Relaxed surfaces of TiWP2 (P-3m1)

Miller indices refer to the conventional cell with roughly a = 3.3 Å, c = 6.2 Å. A slab's termination, or an adsorbate's site, needn't be the most stable one. Unless it was free, the lattice is the bulk crystal's, which may come from another functional.

A (10-12) slab (14 P, 7 Ti and 7 W atoms), relaxed in r2SCAN:
28
Lattice="3.2352 0 0 0 8.5807 0 0 0 28.1673" pbc="T T F"
P 1.618 0.795 7.216
P 1.618 4.453 7.802
W 0 2.492 7.912
Ti 1.618 6.92 7.877
P 0 7.498 9.537
W 1.618 0.824 9.693
Ti 0 5.05 9.72
P 0 2.564 10.224
P 1.618 5.565 11.577
Ti 1.618 3.091 11.981
W 0 7.333 12.056
P 1.618 0.625 12.266
P 0 3.705 13.707
Ti 0 1.262 14.084
W 1.618 5.552 14.084
P 0 7.399 14.46
P 1.618 1.899 15.902
W 0 3.772 16.111
Ti 1.618 8.014 16.186
P 1.618 5.539 16.59
P 0 8.541 17.943
Ti 0 6.055 18.447
W 1.618 1.7 18.474
P 0 3.607 18.63
W 0 0.032 20.255
Ti 1.618 4.184 20.29
P 1.618 6.652 20.365
P 1.618 1.728 20.952
